Relaxed structures: Fm-3m Al(111) on P6/mmm VB2(10-12)

15 cells of Al(111) on 6 of VB2(10-12), with [10-1] along [5-4-1-3]; the film is strained by +4.1% and +0.2% in the plane and −1.5% along its normal. The learned potential PET-MAD placed the film on the substrate, for up to three pairs of terminations. DFT then relaxed up to 6 Å on each side of the interface, with the rest of the substrate held and the rest of the film rigid, and the same atoms of each slab alone.

The interface (Al90B96V48), relaxed in r2SCAN+rVV10:
234
Lattice="5.9712 5.9825 0 -11.9423 5.9825 0 0 0 35.84" pbc="T T F"
B -5.971 3.698 6.54
B -2.985 3.698 6.54
B 0.001 3.698 6.54
B 2.986 3.698 6.54
B -5.971 9.681 6.54
B -2.985 9.681 6.54
B -7.463 4.518 6.76
B -4.478 4.518 6.76
B -1.492 4.518 6.76
B 1.493 4.518 6.76
B 4.479 4.518 6.76
B -4.478 10.501 6.76
V -4.479 2.404 7.344
V -1.494 2.404 7.344
V 1.492 2.404 7.344
V -7.465 8.386 7.344
V -4.479 8.386 7.344
V -1.494 8.386 7.344
B -10.45 6.064 7.508
B -7.464 6.064 7.508
B -4.479 6.064 7.508
B -1.493 6.064 7.508
B 1.493 6.064 7.508
B 4.478 6.064 7.508
B 0 0.807 7.974
B -8.957 6.79 7.974
B -5.972 6.79 7.974
B -2.986 6.79 7.974
B 0 6.79 7.974
B 2.985 6.79 7.974
V -8.956 4.554 8.578
V -5.971 4.554 8.578
V -2.985 4.554 8.578
V 0.001 4.554 8.578
V 2.986 4.554 8.578
V -5.971 10.537 8.578
B -2.986 2.274 8.977
B 0 2.274 8.977
B -8.957 8.256 8.977
B -5.971 8.256 8.977
B -2.986 8.256 8.977
B 0 8.256 8.977
B -4.478 3.039 9.411
B -1.493 3.039 9.411
B 1.493 3.039 9.411
B -7.464 9.022 9.411
B -4.478 9.022 9.411
B -1.493 9.022 9.411
V -1.493 0.786 9.833
V -10.45 6.769 9.833
V -7.464 6.769 9.833
V -4.478 6.769 9.833
V -1.493 6.769 9.833
V 1.493 6.769 9.833
B -7.464 4.54 10.266
B -4.479 4.54 10.266
B -1.493 4.54 10.266
B 1.492 4.54 10.266
B 4.478 4.54 10.266
B -4.479 10.522 10.266
B -8.957 5.282 10.693
B -5.971 5.282 10.693
B -2.986 5.282 10.693
B 0 5.282 10.693
B 2.986 5.282 10.693
B -5.971 11.265 10.693
V -5.971 3.025 11.124
V -2.986 3.025 11.124
V 0 3.025 11.124
V 2.986 3.025 11.124
V -5.971 9.008 11.124
V -2.986 9.008 11.124
B 0 0.782 11.56
B -8.957 6.763 11.562
B -5.972 6.763 11.563
B -2.989 6.763 11.562
B -0.003 6.762 11.559
B 2.985 6.764 11.555
B -1.493 1.527 11.979
B 1.494 1.527 11.982
B -7.464 7.509 11.989
B -4.478 7.509 11.991
B -1.495 7.508 11.983
B 1.492 7.508 11.978
V -10.452 5.263 12.434
V -7.466 5.262 12.434
V -4.482 5.261 12.431
V -1.497 5.26 12.422
V 1.491 5.259 12.415
V 4.478 5.262 12.424
B -4.482 3.012 12.862
B -1.495 3.015 12.862
B 1.493 3.015 12.862
B -7.462 8.999 12.871
B -4.479 8.998 12.88
B -1.498 8.994 12.869
B -5.974 3.755 13.3
B -2.987 3.753 13.301
B -0.001 3.752 13.297
B 2.988 3.756 13.301
B -5.969 9.739 13.314
B -2.988 9.737 13.318
V -2.988 1.505 13.674
V 0 1.508 13.682
V -8.955 7.49 13.694
V -5.969 7.485 13.701
V -2.988 7.483 13.705
V -0.004 7.483 13.682
B -8.959 5.241 14.204
B -5.976 5.233 14.208
B -2.993 5.231 14.195
B -0.003 5.229 14.181
B 2.984 5.236 14.184
B -5.971 11.219 14.204
B -10.453 5.995 14.617
B -7.466 5.98 14.627
B -4.484 5.976 14.629
B -1.494 5.978 14.606
B 1.493 5.984 14.579
B 4.475 5.994 14.595
V -4.495 3.711 14.978
V -1.504 3.731 14.981
V 1.484 3.733 14.97
V -7.476 9.718 14.997
V -4.465 9.718 15.022
V -1.48 9.692 14.984
B -7.472 7.528 15.437
B -1.494 1.559 15.456
B 1.474 1.564 15.457
B -4.475 7.512 15.466
B -1.484 7.488 15.495
B 1.487 7.5 15.479
B -2.992 2.241 15.822
B -0.013 2.315 15.891
B -2.975 8.216 15.895
B 0.004 8.22 15.87
B -8.98 8.287 15.859
B -5.973 8.278 15.854
V -0.035 0.166 16.201
V -2.975 6.043 16.238
V -8.972 6.115 16.238
V 0.028 6.059 16.19
V 2.974 6.095 16.193
V -5.979 6.118 16.254
Al -3.321 3.638 17.413
Al -2.614 9.796 17.39
Al -7.505 8.321 17.541
Al -5.963 3.728 17.574
Al 1.49 1.726 17.732
Al -4.642 8.149 17.695
Al -1.493 1.722 17.82
Al 1.673 4.443 17.791
Al -1.09 4.717 18.021
Al 4.457 4.934 17.99
Al -1.561 7.409 17.984
Al 1.319 7.257 18.06
Al -4.791 10.941 18.056
Al -4.375 5.713 18.406
Al -7.472 5.944 18.423
Al -3.026 8.874 20.17
Al -5.834 9.699 20.238
Al -0.6 0.514 20.287
Al 1.345 2.584 20.262
Al -1.434 3.231 20.269
Al -4.173 3.937 20.322
Al 0.572 5.288 20.311
Al -7.846 7.766 20.346
Al -0.217 8 20.333
Al 3.337 4.509 20.378
Al -9.757 5.743 20.404
Al -2.247 6.05 20.355
Al 2.612 7.234 20.387
Al -6.875 4.69 20.484
Al -5.09 7.026 20.453
Al -1.834 1.672 22.632
Al -4.621 2.47 22.632
Al 0.156 3.666 22.632
Al -2.63 4.464 22.632
Al -5.417 5.261 22.632
Al 2.147 5.66 22.632
Al -8.204 6.059 22.632
Al -0.64 6.458 22.632
Al -10.99 6.857 22.632
Al -3.427 7.256 22.632
Al -6.213 8.053 22.632
Al -9 8.851 22.632
Al -1.436 9.25 22.632
Al -4.223 10.047 22.632
Al -7.009 10.845 22.632
Al -0.242 2.071 24.895
Al -3.028 2.868 24.895
Al -5.815 3.666 24.895
Al 1.748 4.065 24.895
Al -8.602 4.464 24.895
Al -1.038 4.863 24.895
Al -3.825 5.66 24.895
Al 3.739 6.059 24.895
Al -6.611 6.458 24.895
Al 0.952 6.857 24.895
Al -9.398 7.256 24.895
Al -1.834 7.654 24.895
Al -4.621 8.452 24.895
Al -7.407 9.25 24.895
Al -5.417 11.244 24.895
Al -0.617 0.458 27.151
Al 1.373 2.452 27.151
Al -1.413 3.25 27.151
Al -4.2 4.048 27.151
Al 3.364 4.447 27.151
Al -6.986 4.846 27.151
Al 0.577 5.244 27.151
Al -9.773 5.643 27.151
Al -2.209 6.042 27.151
Al -4.996 6.84 27.151
Al 2.568 7.239 27.151
Al -7.782 7.637 27.151
Al -0.219 8.036 27.151
Al -3.005 8.834 27.151
Al -5.792 9.632 27.151
Al -1.8 1.647 29.441
Al -4.587 2.445 29.441
Al 0.19 3.641 29.441
Al -2.596 4.439 29.441
Al -5.383 5.236 29.441
Al 2.181 5.635 29.441
Al -8.169 6.034 29.441
Al -0.606 6.433 29.441
Al -10.956 6.832 29.441
Al -3.393 7.231 29.441
Al -6.179 8.028 29.441
Al -8.966 8.826 29.441
Al -1.402 9.225 29.441
Al -4.189 10.022 29.441
Al -6.975 10.82 29.441

The strained slab of Fm-3m Al(111) alone (Al90), relaxed in r2SCAN+rVV10:
90
Lattice="5.9712 5.9825 0 -11.9423 5.9825 0 0 0 25.6" pbc="T T F"
Al -0.274 2.093 7.082
Al -3.06 2.89 7.082
Al -5.847 3.688 7.082
Al 1.717 4.087 7.082
Al -8.633 4.486 7.082
Al -1.07 4.885 7.082
Al -3.856 5.682 7.082
Al 3.707 6.081 7.082
Al -6.643 6.48 7.082
Al 0.921 6.879 7.082
Al -9.429 7.277 7.082
Al -1.866 7.676 7.082
Al -4.652 8.474 7.082
Al -7.439 9.272 7.082
Al -5.449 11.266 7.082
Al -0.666 0.487 9.393
Al 1.325 2.481 9.393
Al -1.462 3.279 9.393
Al -4.248 4.076 9.393
Al 3.315 4.475 9.393
Al -7.035 4.874 9.393
Al 0.528 5.273 9.393
Al -9.822 5.671 9.393
Al -2.258 6.07 9.393
Al -5.045 6.868 9.393
Al 2.519 7.267 9.393
Al -7.831 7.666 9.393
Al -0.268 8.065 9.393
Al -3.054 8.862 9.393
Al -5.841 9.66 9.393
Al -1.845 1.688 11.668
Al -4.631 2.486 11.668
Al 0.146 3.683 11.668
Al -2.641 4.48 11.668
Al -5.427 5.278 11.668
Al 2.136 5.677 11.668
Al -8.214 6.076 11.668
Al -0.65 6.474 11.668
Al -11 6.873 11.668
Al -3.437 7.272 11.668
Al -6.223 8.07 11.668
Al -9.01 8.867 11.668
Al -1.446 9.266 11.668
Al -4.233 10.064 11.668
Al -7.02 10.862 11.668
Al -0.252 2.087 13.931
Al -3.039 2.885 13.931
Al -5.825 3.683 13.931
Al 1.738 4.082 13.931
Al -8.612 4.48 13.931
Al -1.048 4.879 13.931
Al -3.835 5.677 13.931
Al 3.728 6.076 13.931
Al -6.622 6.474 13.931
Al 0.942 6.873 13.931
Al -9.408 7.272 13.931
Al -1.845 7.671 13.931
Al -4.631 8.469 13.931
Al -7.418 9.266 13.931
Al -5.427 11.26 13.931
Al -0.627 0.475 16.188
Al 1.363 2.469 16.188
Al -1.423 3.267 16.188
Al -4.21 4.064 16.188
Al 3.354 4.463 16.188
Al -6.996 4.862 16.188
Al 0.567 5.261 16.188
Al -9.783 5.66 16.188
Al -2.219 6.059 16.188
Al -5.006 6.856 16.188
Al 2.557 7.255 16.188
Al -7.793 7.654 16.188
Al -0.229 8.053 16.188
Al -3.016 8.85 16.188
Al -5.802 9.648 16.188
Al -1.811 1.663 18.477
Al -4.597 2.461 18.477
Al 0.18 3.658 18.477
Al -2.607 4.455 18.477
Al -5.393 5.253 18.477
Al 2.17 5.652 18.477
Al -8.18 6.051 18.477
Al -0.616 6.449 18.477
Al -10.966 6.848 18.477
Al -3.403 7.247 18.477
Al -6.189 8.045 18.477
Al -8.976 8.842 18.477
Al -1.412 9.241 18.477
Al -4.199 10.039 18.477
Al -6.986 10.837 18.477

The interface (Al90B96V48), relaxed in r2SCAN+rVV10:
234
Lattice="5.9712 5.9825 0 -11.9423 5.9825 0 0 0 35.84" pbc="T T F"
V -0.001 0.031 6.64
V -8.958 6.013 6.64
V -5.972 6.013 6.64
V -2.987 6.013 6.64
V -0.001 6.013 6.64
V 2.985 6.013 6.64
B -5.972 3.776 6.923
B -2.987 3.776 6.923
B -0.001 3.776 6.923
B 2.985 3.776 6.923
B -5.972 9.759 6.923
B -2.987 9.759 6.923
B -7.466 4.508 7.101
B -4.48 4.508 7.101
B -1.495 4.508 7.101
B 1.491 4.508 7.101
B 4.477 4.508 7.101
B -4.48 10.491 7.101
V -4.479 2.353 7.837
V -1.494 2.353 7.837
V 1.492 2.353 7.837
V -7.465 8.335 7.837
V -4.479 8.335 7.837
V -1.493 8.335 7.837
B -10.45 6.046 8.159
B -7.465 6.046 8.159
B -4.479 6.046 8.159
B -1.494 6.046 8.159
B 1.492 6.046 8.159
B 4.477 6.046 8.159
B -0.001 0.824 8.606
B -8.958 6.807 8.606
B -5.972 6.807 8.606
B -2.987 6.807 8.606
B -0.001 6.807 8.606
B 2.985 6.807 8.606
V -8.957 4.548 9.108
V -5.971 4.548 9.108
V -2.985 4.548 9.108
V 0 4.547 9.108
V 2.986 4.548 9.108
V -5.971 10.53 9.108
B -2.986 2.311 9.498
B -0.001 2.311 9.498
B -8.957 8.293 9.498
B -5.972 8.293 9.498
B -2.986 8.293 9.498
B -0.001 8.293 9.498
B -4.479 3.057 9.924
B -1.493 3.057 9.924
B 1.492 3.057 9.924
B -7.464 9.04 9.924
B -4.479 9.039 9.924
B -1.493 9.039 9.924
V -1.493 0.797 10.356
V -10.45 6.779 10.356
V -7.464 6.779 10.356
V -4.479 6.779 10.356
V -1.493 6.779 10.356
V 1.492 6.779 10.356
B -7.464 4.539 10.792
B -4.479 4.539 10.792
B -1.493 4.539 10.792
B 1.492 4.539 10.792
B 4.478 4.539 10.792
B -4.479 10.522 10.792
B -8.957 5.271 11.224
B -5.971 5.271 11.224
B -2.986 5.271 11.224
B 0 5.271 11.224
B 2.986 5.271 11.224
B -5.971 11.254 11.224
V -5.973 3.023 11.678
V -2.986 3.023 11.671
V -0.005 3.02 11.668
V 2.983 3.017 11.665
V -5.968 9 11.669
V -2.983 9.002 11.678
B -0.001 0.777 12.086
B -8.955 6.758 12.098
B -5.97 6.759 12.107
B -2.986 6.762 12.104
B -0.004 6.763 12.098
B 2.981 6.76 12.092
B -1.495 1.521 12.527
B 1.494 1.516 12.526
B -7.46 7.5 12.535
B -4.476 7.505 12.545
B -1.493 7.511 12.541
B 1.49 7.509 12.531
V -10.444 5.263 12.942
V 1.484 5.266 12.934
V 4.475 5.263 12.921
V -7.461 5.269 12.959
V -4.477 5.273 12.956
V -1.494 5.271 12.956
B -4.477 3.026 13.39
B -1.498 3.017 13.392
B 1.485 3.008 13.381
B -7.464 8.994 13.382
B -4.471 8.999 13.406
B -1.487 9.006 13.41
B -5.964 3.792 13.847
B -2.978 3.782 13.838
B -0.008 3.771 13.822
B 2.973 3.772 13.803
B -5.967 9.759 13.817
B -2.977 9.764 13.848
V -0.01 1.509 14.235
V -2.991 1.506 14.252
V -8.963 7.495 14.26
V -5.963 7.505 14.281
V -2.976 7.512 14.283
V 0.012 7.512 14.27
B -5.975 11.246 14.749
B 2.971 5.244 14.761
B -8.942 5.26 14.79
B -5.967 5.271 14.821
B -2.987 5.266 14.789
B 0.006 5.252 14.767
B 4.468 5.96 15.143
B -10.443 5.98 15.213
B -1.484 5.983 15.212
B 1.487 5.967 15.193
B -7.468 5.999 15.281
B -4.473 5.994 15.253
V -4.451 3.731 15.441
V 1.466 3.697 15.431
V -7.48 9.719 15.399
V -7.443 3.728 15.486
V -1.473 3.717 15.474
V -4.49 9.723 15.467
B -1.505 1.509 15.922
B 1.495 7.517 15.963
B -10.414 7.496 16.065
B -4.51 7.528 16.123
B -1.481 7.498 16.059
B -7.484 7.557 16.131
B -8.965 8.396 16.29
B -0.019 2.122 16.372
B -2.97 2.19 16.434
B -2.989 8.295 16.394
B 0.05 8.3 16.438
B -6.002 8.388 16.393
Al -0.936 5.768 17.513
Al 2.688 4.498 17.598
Al -10.74 5.85 17.586
Al -5.527 4.292 17.792
Al -8.079 5.101 17.791
Al -1.551 0.897 17.949
Al -2.788 3.804 17.887
Al -3.556 6.425 17.88
Al -6.674 9.998 17.91
Al 0.139 3.44 17.968
Al -6.165 7.031 18.063
Al 1.508 7.483 18.079
Al -1.453 8.37 18.091
Al -4.132 9.166 18.062
Al -8.891 7.644 18.212
Al 1.374 1.596 20.218
Al -1.377 2.449 20.17
Al -4.178 3.194 20.209
Al 3.477 3.57 20.155
Al -6.914 3.972 20.234
Al -2.153 5.192 20.191
Al 5.516 5.562 20.2
Al -4.913 5.938 20.247
Al 2.728 6.28 20.168
Al -0.171 7.101 20.216
Al -5.718 8.773 20.247
Al -3.677 10.782 20.215
Al 0.684 4.436 20.275
Al -7.639 6.711 20.315
Al -2.98 7.935 20.283
Al -0.139 1.175 22.502
Al -2.926 1.973 22.502
Al 1.851 3.169 22.502
Al -0.935 3.967 22.502
Al -3.722 4.765 22.502
Al 3.842 5.163 22.502
Al -6.508 5.562 22.502
Al 1.055 5.961 22.502
Al -9.295 6.36 22.502
Al -1.732 6.759 22.502
Al -4.518 7.556 22.502
Al -7.305 8.354 22.502
Al 0.259 8.753 22.502
Al -2.528 9.551 22.502
Al -5.314 10.348 22.502
Al 0.259 2.771 24.765
Al -2.528 3.568 24.765
Al -5.314 4.366 24.765
Al 2.249 4.765 24.765
Al -8.101 5.163 24.765
Al -0.537 5.562 24.765
Al -10.887 5.961 24.765
Al -3.324 6.36 24.765
Al 4.24 6.759 24.765
Al -6.11 7.158 24.765
Al 1.453 7.556 24.765
Al -8.897 7.955 24.765
Al -1.333 8.354 24.765
Al -4.12 9.152 24.765
Al -6.907 9.95 24.765
Al 1.43 1.591 27.022
Al -1.357 2.389 27.022
Al -4.143 3.186 27.022
Al 3.42 3.585 27.022
Al -6.93 3.984 27.022
Al 0.634 4.383 27.022
Al -2.153 5.181 27.022
Al 5.411 5.579 27.022
Al -4.939 5.978 27.022
Al 2.624 6.377 27.022
Al -7.726 6.776 27.022
Al -0.162 7.175 27.022
Al -2.949 7.972 27.022
Al -5.735 8.77 27.022
Al -3.745 10.764 27.022
Al -0.173 1.2 29.311
Al -2.96 1.998 29.311
Al 1.817 3.194 29.311
Al -0.969 3.992 29.311
Al -3.756 4.79 29.311
Al 3.808 5.189 29.311
Al -6.543 5.587 29.311
Al 1.021 5.986 29.311
Al -9.329 6.385 29.311
Al -1.766 6.784 29.311
Al -4.552 7.582 29.311
Al -7.339 8.379 29.311
Al 0.225 8.778 29.311
Al -2.562 9.576 29.311
Al -5.348 10.373 29.311
